Relaxed structures: P4/mmm TiAl(101) on I4/mmm TiAl3(112)

2 cells of TiAl(101) on 1 of TiAl3(112), with [10-1] along [11-1]; the film is strained by +2.4% and −3.9% in the plane and +0.7% along its normal. The learned potential PET-MAD placed the film on the substrate, for up to three pairs of terminations. DFT then relaxed up to 6 Å on each side of the interface, with the rest of the substrate held and the rest of the film rigid, and the same atoms of each slab alone.

The interface (28 Al and 16 Ti atoms), relaxed in r2SCAN+rVV10:
44
Lattice="5.0545 0 0 0 5.3961 0 0 0 38.4" pbc="T T F"
Al 2.72 0.004 7.689
Al 0.319 1.389 7.742
Al 0.317 4.015 7.744
Ti 2.913 2.7 7.796
Ti 4.329 0.001 9.986
Al 1.809 1.349 10.014
Al 4.361 2.699 10.049
Al 1.81 4.047 10.014
Al 0.734 0 12.295
Al 3.261 1.349 12.295
Ti 0.734 2.698 12.295
Al 3.261 4.047 12.295
Ti 2.174 0 14.577
Al 4.701 1.349 14.577
Al 2.174 2.698 14.577
Al 4.701 4.047 14.577
Al 1.09 1.353 16.848
Al 1.09 4.043 16.848
Al 3.624 0 16.858
Ti 3.615 2.698 16.874
Al 2.544 1.354 19.126
Al 0.045 2.698 19.136
Al 2.544 4.042 19.126
Ti 0.003 0 19.152
Ti 1.718 0 21.429
Al 4.137 1.339 21.438
Ti 1.52 2.698 21.42
Al 4.137 4.057 21.438
Al 0.673 1.344 23.741
Ti 3.235 2.698 23.703
Al 0.673 4.052 23.741
Ti 3.187 0 23.795
Ti 4.765 0 26.066
Al 2.238 1.349 26.066
Ti 4.765 2.698 26.066
Al 2.238 4.047 26.066
Al 3.838 1.349 28.393
Ti 1.311 2.697 28.364
Al 3.838 4.047 28.393
Ti 1.311 5.395 28.364
Ti 2.916 2.696 30.658
Ti 2.916 5.394 30.658
Al 0.368 1.345 30.776
Al 0.368 4.043 30.776

The strained slab of P4/mmm TiAl(101) alone (10 Al and 10 Ti atoms), relaxed in r2SCAN+rVV10:
20
Lattice="5.0545 0 0 0 5.3961 0 0 0 23.04" pbc="T T F"
Al 4.139 1.349 6.808
Al 4.138 4.047 6.807
Ti 1.602 0 6.948
Ti 1.603 2.699 6.948
Ti 3.186 0.001 9.216
Al 0.643 1.35 9.194
Ti 3.186 2.699 9.217
Al 0.642 4.048 9.194
Ti 4.746 0.001 11.519
Al 2.219 1.35 11.519
Ti 4.746 2.699 11.519
Al 2.219 4.048 11.519
Ti 1.291 0 13.817
Al 3.818 1.35 13.846
Ti 1.291 2.698 13.817
Al 3.818 4.048 13.846
Ti 2.896 2.697 16.111
Ti 2.896 5.395 16.111
Al 0.348 1.346 16.229
Al 0.348 4.044 16.229
